Relaxed structures from a DFT study of an adlayer of CH3CH(CH2)CH3 on Al-terminated Al3Ti(110)

They can include metastable forms and reference structures, such as a clean host or a free molecule. Learned potentials proposed many of the starting structures, and made any amorphous part.

A slab (Al66C4H9Ti18), relaxed in rev-vdW-DF2 with the first 48 atoms held:
97
Lattice="10.842 0 0 -2.7105 12.9145 0 0 0 27.5" pbc="T T F"
Al 1.355 2.152 6
Al 4.066 2.152 6
Al 6.776 2.152 6
Al 9.487 2.152 6
Al -1.355 6.457 6
Al 1.355 6.457 6
Al 4.066 6.457 6
Al 6.776 6.457 6
Al -1.355 10.762 6
Al 1.355 10.762 6
Al 4.066 10.762 6
Al 6.776 10.762 6
Al 0 0 7.355
Ti 2.711 0 7.355
Al 5.421 0 7.355
Ti 8.132 0 7.355
Ti 0 4.305 7.355
Al 2.71 4.305 7.355
Ti 5.421 4.305 7.355
Al 8.132 4.305 7.355
Al 0 8.61 7.355
Ti 2.711 8.61 7.355
Al 5.421 8.61 7.355
Ti 8.131 8.61 7.355
Al 1.355 2.152 8.71
Al 4.066 2.152 8.71
Al 6.776 2.152 8.71
Al 9.487 2.152 8.71
Al -1.355 6.457 8.71
Al 1.355 6.457 8.71
Al 4.066 6.457 8.71
Al 6.776 6.457 8.71
Al -1.355 10.762 8.71
Al 1.355 10.762 8.71
Al 4.066 10.762 8.71
Al 6.776 10.762 8.71
Ti 0 0 10.066
Al 2.711 0 10.066
Ti 5.421 0 10.066
Al 8.132 0 10.066
Al 0 4.305 10.066
Ti 2.71 4.305 10.066
Al 5.421 4.305 10.066
Ti 8.132 4.305 10.066
Ti 0 8.61 10.066
Al 2.711 8.61 10.066
Ti 5.421 8.61 10.066
Al 8.131 8.61 10.066
Al 9.491 2.148 11.406
Al 1.361 2.151 11.407
Al 4.07 2.153 11.409
Al 6.785 2.155 11.41
Al 1.351 6.458 11.408
Al 4.058 6.453 11.41
Al 6.773 6.457 11.408
Al 9.484 6.459 11.407
Al 1.361 10.762 11.367
Al 4.068 10.761 11.407
Al 6.774 10.763 11.364
Al -1.353 10.768 11.491
Ti 2.735 0.008 12.756
Ti 0.001 4.299 12.786
Ti 5.422 4.303 12.786
Ti 2.706 8.607 12.771
Ti 8.114 8.609 12.772
Ti 5.428 12.911 12.773
Al 5.436 0.016 12.955
Al 2.711 4.3 12.968
Al 8.133 4.303 12.966
Al 5.41 8.586 12.956
Al -0.021 8.655 12.998
Al -2.689 12.872 12.959
Al 6.749 10.74 13.991
Al 1.383 10.774 13.992
Al 1.366 2.128 14.062
Al 4.069 2.146 14.063
Al 9.493 2.147 14.057
Al 6.783 2.15 14.067
Al 1.35 6.458 14.058
Al 4.06 6.455 14.068
Al 6.776 6.453 14.061
Al 9.482 6.465 14.057
Al 4.065 10.759 14.054
Al -1.357 10.781 14.37
H -0.215 8.628 16.312
H 8.032 8.73 16.323
C -1.396 11.197 16.37
H -2.266 11.87 16.5
H -0.504 11.823 16.552
C -0.231 9.142 17.29
C 8.094 9.25 17.294
H 0.708 9.711 17.383
H 7.208 9.9 17.383
C -1.453 10.057 17.396
H -0.237 8.368 18.074
H 8.035 8.487 18.087
H -1.431 10.518 18.405

A slab (Al66C4H9Ti18), relaxed in rev-vdW-DF2 with the first 48 atoms held:
97
Lattice="10.842 0 0 -2.7105 12.9145 0 0 0 27.5" pbc="T T F"
Al 1.355 2.152 6
Al 4.066 2.152 6
Al 6.776 2.152 6
Al 9.487 2.152 6
Al -1.355 6.457 6
Al 1.355 6.457 6
Al 4.066 6.457 6
Al 6.776 6.457 6
Al -1.355 10.762 6
Al 1.355 10.762 6
Al 4.066 10.762 6
Al 6.776 10.762 6
Al 0 0 7.355
Ti 2.711 0 7.355
Al 5.421 0 7.355
Ti 8.132 0 7.355
Ti 0 4.305 7.355
Al 2.71 4.305 7.355
Ti 5.421 4.305 7.355
Al 8.132 4.305 7.355
Al 0 8.61 7.355
Ti 2.711 8.61 7.355
Al 5.421 8.61 7.355
Ti 8.131 8.61 7.355
Al 1.355 2.152 8.71
Al 4.066 2.152 8.71
Al 6.776 2.152 8.71
Al 9.487 2.152 8.71
Al -1.355 6.457 8.71
Al 1.355 6.457 8.71
Al 4.066 6.457 8.71
Al 6.776 6.457 8.71
Al -1.355 10.762 8.71
Al 1.355 10.762 8.71
Al 4.066 10.762 8.71
Al 6.776 10.762 8.71
Ti 0 0 10.066
Al 2.711 0 10.066
Ti 5.421 0 10.066
Al 8.132 0 10.066
Al 0 4.305 10.066
Ti 2.71 4.305 10.066
Al 5.421 4.305 10.066
Ti 8.132 4.305 10.066
Ti 0 8.61 10.066
Al 2.711 8.61 10.066
Ti 5.421 8.61 10.066
Al 8.131 8.61 10.066
Al 6.769 2.148 11.41
Al 1.352 2.154 11.407
Al 4.061 2.154 11.408
Al 9.484 2.152 11.408
Al 4.072 6.457 11.367
Al 6.778 6.456 11.407
Al 9.485 6.458 11.364
Al -1.351 10.758 11.406
Al 1.36 10.761 11.407
Al 4.07 10.763 11.409
Al 6.785 10.765 11.409
Al 1.357 6.463 11.491
Ti -0.018 4.304 12.771
Ti 5.417 4.302 12.771
Ti 2.735 8.617 12.756
Ti 8.138 8.606 12.772
Ti 0.001 12.909 12.786
Ti 5.422 12.912 12.785
Al 2.689 4.35 12.998
Al 8.121 4.281 12.956
Al 0.021 8.566 12.958
Al 5.436 8.626 12.955
Al -2.709 12.913 12.966
Al 2.711 12.91 12.968
Al 9.459 6.435 13.99
Al 4.093 6.469 13.992
Al 9.486 2.148 14.06
Al 1.35 2.159 14.057
Al 4.061 2.154 14.058
Al 6.77 2.15 14.068
Al 6.775 6.454 14.054
Al 1.366 10.737 14.062
Al -1.349 10.757 14.058
Al 4.069 10.755 14.063
Al 6.783 10.76 14.067
Al 1.354 6.476 14.369
H 2.524 4.332 16.298
H -0.072 4.398 16.311
C 1.306 6.884 16.369
H 0.426 7.543 16.504
H 2.189 7.523 16.554
C 2.501 4.841 17.279
C -0.017 4.914 17.285
H 3.432 5.423 17.373
H -0.913 5.551 17.376
C 1.266 5.739 17.39
H -0.066 4.146 18.073
H 2.507 4.063 18.058
H 1.282 6.194 18.401

A slab (Al66C4H9Ti18), relaxed in rev-vdW-DF2 with the first 48 atoms held:
97
Lattice="10.842 0 0 -2.7105 12.9145 0 0 0 27.5" pbc="T T F"
Al 1.355 2.152 6
Al 4.066 2.152 6
Al 6.776 2.152 6
Al 9.487 2.152 6
Al -1.355 6.457 6
Al 1.355 6.457 6
Al 4.066 6.457 6
Al 6.776 6.457 6
Al -1.355 10.762 6
Al 1.355 10.762 6
Al 4.066 10.762 6
Al 6.776 10.762 6
Al 0 0 7.355
Ti 2.711 0 7.355
Al 5.421 0 7.355
Ti 8.132 0 7.355
Ti 0 4.305 7.355
Al 2.71 4.305 7.355
Ti 5.421 4.305 7.355
Al 8.132 4.305 7.355
Al 0 8.61 7.355
Ti 2.711 8.61 7.355
Al 5.421 8.61 7.355
Ti 8.131 8.61 7.355
Al 1.355 2.152 8.71
Al 4.066 2.152 8.71
Al 6.776 2.152 8.71
Al 9.487 2.152 8.71
Al -1.355 6.457 8.71
Al 1.355 6.457 8.71
Al 4.066 6.457 8.71
Al 6.776 6.457 8.71
Al -1.355 10.762 8.71
Al 1.355 10.762 8.71
Al 4.066 10.762 8.71
Al 6.776 10.762 8.71
Ti 0 0 10.066
Al 2.711 0 10.066
Ti 5.421 0 10.066
Al 8.132 0 10.066
Al 0 4.305 10.066
Ti 2.71 4.305 10.066
Al 5.421 4.305 10.066
Ti 8.132 4.305 10.066
Ti 0 8.61 10.066
Al 2.711 8.61 10.066
Ti 5.421 8.61 10.066
Al 8.131 8.61 10.066
Al 1.363 2.157 11.41
Al 4.07 2.151 11.408
Al 6.78 2.151 11.407
Al 9.49 2.153 11.408
Al 1.351 6.457 11.409
Al 4.061 6.458 11.407
Al 6.772 6.462 11.406
Al 9.478 6.455 11.409
Al -1.357 10.764 11.407
Al 1.349 10.763 11.367
Al 6.779 10.762 11.364
Al 4.064 10.757 11.491
Ti 2.715 0.003 12.771
Ti 8.15 0.001 12.771
Ti -0.001 4.307 12.785
Ti 5.42 4.311 12.786
Ti 2.686 8.602 12.756
Ti 8.125 8.613 12.772
Al 0.011 0.024 12.956
Al 2.71 4.31 12.968
Al 8.13 4.307 12.965
Al -0.014 8.594 12.955
Al 5.4 8.653 12.959
Al 2.732 12.87 12.997
Al 1.328 10.751 13.993
Al 6.804 10.785 13.99
Al 6.782 2.146 14.056
Al 1.361 2.155 14.068
Al 4.071 2.152 14.058
Al 9.488 2.157 14.06
Al 1.352 6.464 14.063
Al 4.055 6.482 14.062
Al 6.77 6.463 14.057
Al 9.48 6.46 14.067
Al -1.354 10.766 14.054
Al 4.068 10.745 14.369
H 5.522 12.813 16.307
H 2.928 12.908 16.298
C 4.115 10.342 16.371
H 4.987 9.672 16.504
H 3.225 9.714 16.56
C 5.463 12.298 17.28
C 2.946 12.4 17.28
C 4.17 11.488 17.39
H 6.351 11.65 17.369
H 2.009 11.83 17.378
H 8.235 0.15 18.069
H 5.663 0.266 18.058
H 4.152 11.034 18.401

A slab (Al66C4H9Ti18), relaxed in rev-vdW-DF2 with the first 48 atoms held:
97
Lattice="10.842 0 0 -2.7105 12.9145 0 0 0 27.5" pbc="T T F"
Al 1.355 2.152 6
Al 4.066 2.152 6
Al 6.776 2.152 6
Al 9.487 2.152 6
Al -1.355 6.457 6
Al 1.355 6.457 6
Al 4.066 6.457 6
Al 6.776 6.457 6
Al -1.355 10.762 6
Al 1.355 10.762 6
Al 4.066 10.762 6
Al 6.776 10.762 6
Al 0 0 7.355
Ti 2.711 0 7.355
Al 5.421 0 7.355
Ti 8.132 0 7.355
Ti 0 4.305 7.355
Al 2.71 4.305 7.355
Ti 5.421 4.305 7.355
Al 8.132 4.305 7.355
Al 0 8.61 7.355
Ti 2.711 8.61 7.355
Al 5.421 8.61 7.355
Ti 8.131 8.61 7.355
Al 1.355 2.152 8.71
Al 4.066 2.152 8.71
Al 6.776 2.152 8.71
Al 9.487 2.152 8.71
Al -1.355 6.457 8.71
Al 1.355 6.457 8.71
Al 4.066 6.457 8.71
Al 6.776 6.457 8.71
Al -1.355 10.762 8.71
Al 1.355 10.762 8.71
Al 4.066 10.762 8.71
Al 6.776 10.762 8.71
Ti 0 0 10.066
Al 2.711 0 10.066
Ti 5.421 0 10.066
Al 8.132 0 10.066
Al 0 4.305 10.066
Ti 2.71 4.305 10.066
Al 5.421 4.305 10.066
Ti 8.132 4.305 10.066
Ti 0 8.61 10.066
Al 2.711 8.61 10.066
Ti 5.421 8.61 10.066
Al 8.131 8.61 10.066
Al 1.358 2.152 11.364
Al 4.064 2.154 11.407
Al 6.77 2.153 11.367
Al -1.352 6.456 11.407
Al 1.358 6.458 11.408
Al 4.073 6.462 11.41
Al 6.781 6.456 11.408
Al -1.36 10.767 11.406
Al 1.347 10.759 11.409
Al 4.061 10.762 11.409
Al 6.771 10.763 11.407
Al 9.485 2.147 11.491
Ti 2.704 0.003 12.772
Ti 0.018 4.306 12.771
Ti 5.425 4.308 12.771
Ti 2.71 8.612 12.785
Ti 8.13 8.615 12.786
Ti 5.397 12.907 12.756
Al 10.821 0.043 12.959
Al 2.721 4.328 12.956
Al 8.153 4.26 12.998
Al -0.001 8.612 12.965
Al 5.421 8.615 12.968
Al 2.696 12.899 12.955
Al 6.749 2.141 13.993
Al 1.383 2.175 13.989
Al 4.067 2.156 14.054
Al -1.35 6.45 14.057
Al 1.356 6.462 14.06
Al 4.072 6.46 14.068
Al 6.782 6.457 14.058
Al -1.361 10.767 14.058
Al 1.348 10.765 14.067
Al 4.063 10.769 14.063
Al 6.766 10.787 14.062
Al 9.489 2.135 14.37
H 0.156 4.169 16.307
H 8.407 4.322 16.302
C 9.531 1.73 16.371
H 10.388 1.039 16.5
H 8.627 1.124 16.563
C 0.089 3.651 17.279
C 8.418 3.816 17.285
C 9.619 2.874 17.39
H 0.961 2.981 17.361
H 7.466 3.269 17.387
H 0.172 4.413 18.07
H 8.446 4.596 18.061
H 9.592 2.419 18.402

A slab (Al66C8H18Ti18), relaxed in rev-vdW-DF2 with the first 48 atoms held:
110
Lattice="10.842 0 0 -2.7105 12.9145 0 0 0 27.5" pbc="T T F"
Al 1.355 2.152 6
Al 4.066 2.152 6
Al 6.776 2.152 6
Al 9.487 2.152 6
Al -1.355 6.457 6
Al 1.355 6.457 6
Al 4.066 6.457 6
Al 6.776 6.457 6
Al -1.355 10.762 6
Al 1.355 10.762 6
Al 4.066 10.762 6
Al 6.776 10.762 6
Al 0 0 7.355
Ti 2.711 0 7.355
Al 5.421 0 7.355
Ti 8.132 0 7.355
Ti 0 4.305 7.355
Al 2.71 4.305 7.355
Ti 5.421 4.305 7.355
Al 8.132 4.305 7.355
Al 0 8.61 7.355
Ti 2.711 8.61 7.355
Al 5.421 8.61 7.355
Ti 8.131 8.61 7.355
Al 1.355 2.152 8.71
Al 4.066 2.152 8.71
Al 6.776 2.152 8.71
Al 9.487 2.152 8.71
Al -1.355 6.457 8.71
Al 1.355 6.457 8.71
Al 4.066 6.457 8.71
Al 6.776 6.457 8.71
Al -1.355 10.762 8.71
Al 1.355 10.762 8.71
Al 4.066 10.762 8.71
Al 6.776 10.762 8.71
Ti 0 0 10.066
Al 2.711 0 10.066
Ti 5.421 0 10.066
Al 8.132 0 10.066
Al 0 4.305 10.066
Ti 2.71 4.305 10.066
Al 5.421 4.305 10.066
Ti 8.132 4.305 10.066
Ti 0 8.61 10.066
Al 2.711 8.61 10.066
Ti 5.421 8.61 10.066
Al 8.131 8.61 10.066
Al 1.355 2.157 11.406
Al 4.061 2.15 11.355
Al 9.49 2.151 11.369
Al 4.069 6.457 11.362
Al 6.774 6.454 11.408
Al 9.481 6.456 11.369
Al -1.342 10.755 11.407
Al 1.366 10.766 11.405
Al 4.076 10.763 11.409
Al 6.789 10.763 11.411
Al 6.768 2.143 11.491
Al 1.35 6.468 11.487
Ti 5.397 4.306 12.749
Ti -0.024 4.303 12.765
Ti 2.736 8.629 12.76
Ti 8.141 8.603 12.776
Ti 0.007 12.912 12.776
Ti 5.446 12.903 12.759
Al 5.443 0.041 12.968
Al 8.097 4.242 12.994
Al 2.677 4.374 12.986
Al 0.024 8.562 12.971
Al 5.438 8.634 12.961
Al -2.696 12.898 12.962
Al 9.501 2.131 13.998
Al 1.344 2.161 14.05
Al 4.027 2.176 13.97
Al 9.458 6.426 13.995
Al 4.1 6.469 13.983
Al 6.77 6.441 14.053
Al 1.371 10.745 14.057
Al -1.342 10.756 14.062
Al 4.08 10.781 14.064
Al 6.787 10.765 14.07
Al 6.778 2.145 14.374
Al 1.351 6.462 14.373
H 2.97 4.506 16.254
C 6.426 1.872 16.371
H 0.389 4.235 16.387
H 7.852 4.332 16.382
C 1.398 6.88 16.372
H 6.416 0.771 16.487
H 5.386 2.209 16.544
H 9.292 2.223 16.545
H 2.194 7.637 16.492
H 0.446 7.409 16.571
C 2.931 5.037 17.222
H 3.773 5.75 17.248
C 7.356 4.032 17.323
H 6.338 4.454 17.311
C 7.322 2.507 17.445
C 0.434 4.75 17.363
C 1.588 5.751 17.396
H 8.72 0.823 17.486
C 8.734 1.923 17.454
H -0.536 5.25 17.514
H 3.096 4.291 18.016
H 0.546 3.981 18.143
H 7.91 4.492 18.155
H 9.316 2.292 18.313
H 6.871 2.267 18.429
H 1.593 6.215 18.403

A slab (Al66C8H18Ti18), relaxed in rev-vdW-DF2 with the first 48 atoms held:
110
Lattice="10.842 0 0 -2.7105 12.9145 0 0 0 27.5" pbc="T T F"
Al 1.355 2.152 6
Al 4.066 2.152 6
Al 6.776 2.152 6
Al 9.487 2.152 6
Al -1.355 6.457 6
Al 1.355 6.457 6
Al 4.066 6.457 6
Al 6.776 6.457 6
Al -1.355 10.762 6
Al 1.355 10.762 6
Al 4.066 10.762 6
Al 6.776 10.762 6
Al 0 0 7.355
Ti 2.711 0 7.355
Al 5.421 0 7.355
Ti 8.132 0 7.355
Ti 0 4.305 7.355
Al 2.71 4.305 7.355
Ti 5.421 4.305 7.355
Al 8.132 4.305 7.355
Al 0 8.61 7.355
Ti 2.711 8.61 7.355
Al 5.421 8.61 7.355
Ti 8.131 8.61 7.355
Al 1.355 2.152 8.71
Al 4.066 2.152 8.71
Al 6.776 2.152 8.71
Al 9.487 2.152 8.71
Al -1.355 6.457 8.71
Al 1.355 6.457 8.71
Al 4.066 6.457 8.71
Al 6.776 6.457 8.71
Al -1.355 10.762 8.71
Al 1.355 10.762 8.71
Al 4.066 10.762 8.71
Al 6.776 10.762 8.71
Ti 0 0 10.066
Al 2.711 0 10.066
Ti 5.421 0 10.066
Al 8.132 0 10.066
Al 0 4.305 10.066
Ti 2.71 4.305 10.066
Al 5.421 4.305 10.066
Ti 8.132 4.305 10.066
Ti 0 8.61 10.066
Al 2.711 8.61 10.066
Ti 5.421 8.61 10.066
Al 8.131 8.61 10.066
Al 1.355 10.761 11.328
Al 6.775 10.762 11.331
Al 9.495 2.149 11.407
Al 1.368 2.156 11.41
Al 4.074 2.151 11.41
Al 6.787 2.153 11.406
Al 1.347 6.458 11.408
Al 4.054 6.455 11.409
Al 6.768 6.461 11.403
Al 9.475 6.457 11.408
Al -1.356 10.766 11.491
Al 4.064 10.756 11.498
Ti 2.737 0.01 12.747
Ti 2.681 8.597 12.749
Ti 8.154 0.004 12.762
Ti 0 4.304 12.79
Ti 5.419 4.309 12.788
Ti 8.104 8.606 12.757
Al 2.71 4.303 12.972
Al 8.131 4.305 12.968
Al -0.035 8.625 12.973
Al 5.388 8.632 12.962
Al -2.679 12.899 12.966
Al 2.744 12.894 12.988
Al 1.357 10.764 13.925
Al 6.771 10.771 13.934
Al 1.37 2.134 14.07
Al 4.072 2.147 14.062
Al 6.785 2.151 14.058
Al 9.493 2.154 14.059
Al 1.347 6.459 14.062
Al 4.05 6.475 14.068
Al 6.766 6.457 14.052
Al 9.472 6.465 14.063
Al -1.355 10.746 14.333
Al 4.06 10.751 14.368
H 8.048 8.595 16.222
H 7.265 0.246 16.298
C -1.337 10.951 16.346
C 4.146 10.357 16.372
H 2.098 12.327 16.361
H 3.483 9.483 16.511
H 5.174 9.988 16.549
H 7.352 10.981 16.539
H -1.084 12.017 16.503
H -0.486 10.373 16.753
C 8.226 10.584 17.109
C 8.058 9.069 17.217
C 2.327 11.844 17.329
C 4.701 12.673 17.278
H 1.668 10.968 17.433
C 3.801 11.444 17.401
H 5.766 12.41 17.354
H 7.122 8.799 17.732
H 8.897 8.633 17.785
H 7.186 0.5 18.061
H 2.062 12.56 18.123
H 3.971 11.011 18.409
H -2.585 12.332 18.422
C 8.186 11.236 18.495
H 7.256 10.986 19.032
H -1.808 10.884 19.105

A slab (Al66C8H18Ti18), relaxed in rev-vdW-DF2 with the first 48 atoms held:
110
Lattice="10.842 0 0 -2.7105 12.9145 0 0 0 27.5" pbc="T T F"
Al 1.355 2.152 6
Al 4.066 2.152 6
Al 6.776 2.152 6
Al 9.487 2.152 6
Al -1.355 6.457 6
Al 1.355 6.457 6
Al 4.066 6.457 6
Al 6.776 6.457 6
Al -1.355 10.762 6
Al 1.355 10.762 6
Al 4.066 10.762 6
Al 6.776 10.762 6
Al 0 0 7.355
Ti 2.711 0 7.355
Al 5.421 0 7.355
Ti 8.132 0 7.355
Ti 0 4.305 7.355
Al 2.71 4.305 7.355
Ti 5.421 4.305 7.355
Al 8.132 4.305 7.355
Al 0 8.61 7.355
Ti 2.711 8.61 7.355
Al 5.421 8.61 7.355
Ti 8.131 8.61 7.355
Al 1.355 2.152 8.71
Al 4.066 2.152 8.71
Al 6.776 2.152 8.71
Al 9.487 2.152 8.71
Al -1.355 6.457 8.71
Al 1.355 6.457 8.71
Al 4.066 6.457 8.71
Al 6.776 6.457 8.71
Al -1.355 10.762 8.71
Al 1.355 10.762 8.71
Al 4.066 10.762 8.71
Al 6.776 10.762 8.71
Ti 0 0 10.066
Al 2.711 0 10.066
Ti 5.421 0 10.066
Al 8.132 0 10.066
Al 0 4.305 10.066
Ti 2.71 4.305 10.066
Al 5.421 4.305 10.066
Ti 8.132 4.305 10.066
Ti 0 8.61 10.066
Al 2.711 8.61 10.066
Ti 5.421 8.61 10.066
Al 8.131 8.61 10.066
Al 1.356 10.762 11.326
Al 6.777 10.762 11.327
Al 9.495 2.149 11.405
Al 1.368 2.156 11.41
Al 4.075 2.153 11.408
Al 6.788 2.154 11.408
Al 1.347 6.457 11.408
Al 4.054 6.454 11.41
Al 6.769 6.461 11.405
Al 9.476 6.456 11.408
Al -1.354 10.769 11.499
Al 4.066 10.756 11.499
Ti 2.74 0.014 12.747
Ti 2.684 8.596 12.747
Ti 8.158 0.003 12.762
Ti 0.002 4.302 12.788
Ti 5.421 4.308 12.788
Ti 8.108 8.606 12.763
Al 2.712 4.305 12.972
Al 8.133 4.305 12.966
Al -0.033 8.63 12.985
Al 5.39 8.627 12.96
Al -2.676 12.898 12.959
Al 2.747 12.895 12.984
Al 1.358 10.762 13.918
Al 6.779 10.761 13.925
Al 1.373 2.133 14.07
Al 4.075 2.149 14.06
Al 6.79 2.148 14.062
Al 9.496 2.155 14.055
Al 1.349 6.461 14.06
Al 4.051 6.477 14.07
Al 6.77 6.454 14.055
Al 9.477 6.462 14.062
Al -1.352 10.772 14.361
Al 4.069 10.757 14.362
H 5.605 0.044 16.233
H 8.238 8.6 16.282
H 0.005 8.676 16.256
H 5.502 12.842 16.289
C 4.081 10.392 16.371
C -1.367 11.148 16.368
H 4.955 9.73 16.529
H -2.273 11.763 16.53
H -0.512 11.826 16.541
H 3.193 9.761 16.556
C -0.045 9.166 17.245
C 2.895 12.47 17.224
C 8.283 9.087 17.271
H 0.852 9.798 17.348
H 1.952 11.908 17.317
C 5.408 12.365 17.28
H 7.35 9.658 17.4
C -1.329 9.989 17.375
C 4.114 11.556 17.372
H 6.294 11.726 17.428
H 8.148 0.248 18.039
H 5.602 0.35 17.987
H 8.302 8.294 18.035
H 0.008 8.377 18.011
H -1.331 10.433 18.392
H 4.073 11.118 18.391

A slab (Al66C8H18Ti18), relaxed in rev-vdW-DF2 with the first 48 atoms held:
110
Lattice="10.842 0 0 -2.7105 12.9145 0 0 0 27.5" pbc="T T F"
Al 1.355 2.152 6
Al 4.066 2.152 6
Al 6.776 2.152 6
Al 9.487 2.152 6
Al -1.355 6.457 6
Al 1.355 6.457 6
Al 4.066 6.457 6
Al 6.776 6.457 6
Al -1.355 10.762 6
Al 1.355 10.762 6
Al 4.066 10.762 6
Al 6.776 10.762 6
Al 0 0 7.355
Ti 2.711 0 7.355
Al 5.421 0 7.355
Ti 8.132 0 7.355
Ti 0 4.305 7.355
Al 2.71 4.305 7.355
Ti 5.421 4.305 7.355
Al 8.132 4.305 7.355
Al 0 8.61 7.355
Ti 2.711 8.61 7.355
Al 5.421 8.61 7.355
Ti 8.131 8.61 7.355
Al 1.355 2.152 8.71
Al 4.066 2.152 8.71
Al 6.776 2.152 8.71
Al 9.487 2.152 8.71
Al -1.355 6.457 8.71
Al 1.355 6.457 8.71
Al 4.066 6.457 8.71
Al 6.776 6.457 8.71
Al -1.355 10.762 8.71
Al 1.355 10.762 8.71
Al 4.066 10.762 8.71
Al 6.776 10.762 8.71
Ti 0 0 10.066
Al 2.711 0 10.066
Ti 5.421 0 10.066
Al 8.132 0 10.066
Al 0 4.305 10.066
Ti 2.71 4.305 10.066
Al 5.421 4.305 10.066
Ti 8.132 4.305 10.066
Ti 0 8.61 10.066
Al 2.711 8.61 10.066
Ti 5.421 8.61 10.066
Al 8.131 8.61 10.066
Al 6.772 2.146 11.409
Al 1.36 2.159 11.409
Al 4.066 2.152 11.407
Al 9.487 2.152 11.407
Al 4.067 6.459 11.366
Al 6.773 6.461 11.405
Al 9.476 6.456 11.367
Al -1.351 10.759 11.405
Al 1.354 10.761 11.366
Al 6.787 10.764 11.367
Al 1.35 6.461 11.484
Al 4.072 10.758 11.484
Ti 2.711 8.61 12.739
Ti -0.019 4.307 12.775
Ti 5.416 4.307 12.775
Ti 8.132 8.61 12.765
Ti 0.006 12.913 12.775
Ti 5.44 12.912 12.775
Al 0.013 0.023 12.958
Al 8.119 4.282 12.958
Al 2.689 4.354 13.004
Al 0.008 8.55 12.954
Al 5.413 8.669 12.954
Al 2.733 12.866 13.003
Al 9.451 6.436 13.998
Al 4.086 6.489 13.991
Al 1.336 10.731 13.991
Al 6.813 10.783 13.998
Al 6.777 2.144 14.065
Al 1.356 2.161 14.065
Al 4.066 2.153 14.055
Al 9.487 2.152 14.061
Al 6.769 6.457 14.052
Al -1.347 10.763 14.052
Al 1.348 6.475 14.364
Al 4.074 10.745 14.365
H -0.052 4.396 16.315
H 2.543 4.352 16.302
H 5.538 12.794 16.31
H 2.944 12.905 16.301
C 1.308 6.895 16.364
C 4.111 10.331 16.366
H 2.192 7.533 16.545
H 0.428 7.554 16.5
H 4.974 9.649 16.499
H 3.211 9.716 16.553
C -0.003 4.918 17.286
C 2.516 4.864 17.281
C 5.477 12.273 17.281
C 2.96 12.396 17.282
H -0.903 5.55 17.372
H 3.443 5.453 17.374
C 1.275 5.753 17.389
C 4.178 11.474 17.388
H 6.36 11.618 17.364
H 2.018 11.832 17.38
H 8.256 0.12 18.074
H 5.684 0.26 18.061
H 2.527 4.088 18.062
H -0.048 4.155 18.079
H 1.288 6.213 18.398
H 4.155 11.017 18.398

A slab (Al66C12H27Ti18), relaxed in rev-vdW-DF2 with the first 48 atoms held:
123
Lattice="10.842 0 0 -2.7105 12.9145 0 0 0 27.5" pbc="T T F"
Al 1.355 2.152 6
Al 4.066 2.152 6
Al 6.776 2.152 6
Al 9.487 2.152 6
Al -1.355 6.457 6
Al 1.355 6.457 6
Al 4.066 6.457 6
Al 6.776 6.457 6
Al -1.355 10.762 6
Al 1.355 10.762 6
Al 4.066 10.762 6
Al 6.776 10.762 6
Al 0 0 7.355
Ti 2.711 0 7.355
Al 5.421 0 7.355
Ti 8.132 0 7.355
Ti 0 4.305 7.355
Al 2.71 4.305 7.355
Ti 5.421 4.305 7.355
Al 8.132 4.305 7.355
Al 0 8.61 7.355
Ti 2.711 8.61 7.355
Al 5.421 8.61 7.355
Ti 8.131 8.61 7.355
Al 1.355 2.152 8.71
Al 4.066 2.152 8.71
Al 6.776 2.152 8.71
Al 9.487 2.152 8.71
Al -1.355 6.457 8.71
Al 1.355 6.457 8.71
Al 4.066 6.457 8.71
Al 6.776 6.457 8.71
Al -1.355 10.762 8.71
Al 1.355 10.762 8.71
Al 4.066 10.762 8.71
Al 6.776 10.762 8.71
Ti 0 0 10.066
Al 2.711 0 10.066
Ti 5.421 0 10.066
Al 8.132 0 10.066
Al 0 4.305 10.066
Ti 2.71 4.305 10.066
Al 5.421 4.305 10.066
Ti 8.132 4.305 10.066
Ti 0 8.61 10.066
Al 2.711 8.61 10.066
Ti 5.421 8.61 10.066
Al 8.131 8.61 10.066
Al 4.064 2.149 11.351
Al 9.493 2.15 11.372
Al 1.358 2.155 11.405
Al 4.06 6.457 11.365
Al 6.769 6.454 11.406
Al 9.474 6.456 11.368
Al 1.37 10.763 11.354
Al 4.075 10.765 11.408
Al 6.783 10.762 11.375
Al 6.775 2.148 11.489
Al 1.341 6.477 11.49
Al -1.339 10.744 11.491
Ti 5.394 4.311 12.749
Ti 2.736 0.002 12.763
Ti -0.027 4.306 12.77
Ti 2.73 8.63 12.753
Ti 8.119 8.595 12.756
Ti 5.451 12.905 12.753
Al 5.453 0.065 12.962
Al 8.095 4.244 12.999
Al 2.674 4.378 12.988
Al 0.003 8.602 12.971
Al 5.425 8.618 12.951
Al -2.674 12.856 12.997
Al 9.501 2.129 13.999
Al 1.346 2.156 14.046
Al 4.025 2.183 13.962
Al 9.447 6.445 13.993
Al 4.09 6.472 13.99
Al 1.404 10.77 13.972
Al 6.766 10.753 14.007
Al 6.765 6.448 14.052
Al 4.084 10.784 14.057
Al 6.779 2.14 14.378
Al 1.343 6.454 14.373
Al -1.335 10.753 14.366
H 2.933 4.477 16.246
H 0.357 12.763 16.213
H 0.484 0.089 16.327
C 6.354 1.905 16.366
H 0.349 4.209 16.361
H 7.8 4.358 16.354
C 1.359 6.854 16.378
C -1.205 10.37 16.37
H 6.342 0.807 16.509
H 5.307 2.241 16.501
H 2.147 7.617 16.516
H -0.373 9.646 16.466
H 9.2 2.219 16.61
H 0.4 7.37 16.575
H 8.719 9.807 16.618
H 6.252 4.519 17.219
C 2.889 5.001 17.218
H 1.169 11.54 17.224
C 0.321 12.244 17.187
C 7.265 4.09 17.283
C 0.392 4.713 17.343
H 3.731 5.713 17.253
C -2.18 12.51 17.316
C 1.546 5.714 17.39
C -1.015 11.521 17.369
C 8.619 1.975 17.521
C 7.215 2.57 17.45
H -0.579 5.212 17.499
H 7.698 12.002 17.477
H 8.59 0.879 17.609
H 3.188 0.087 17.972
H 3.05 4.249 18.007
H 0.631 0.384 18.078
H 0.503 3.935 18.115
H 7.79 4.572 18.122
H 6.729 2.363 18.426
H 9.186 2.379 18.375
H 1.546 6.169 18.402
H -1.008 11.076 18.386
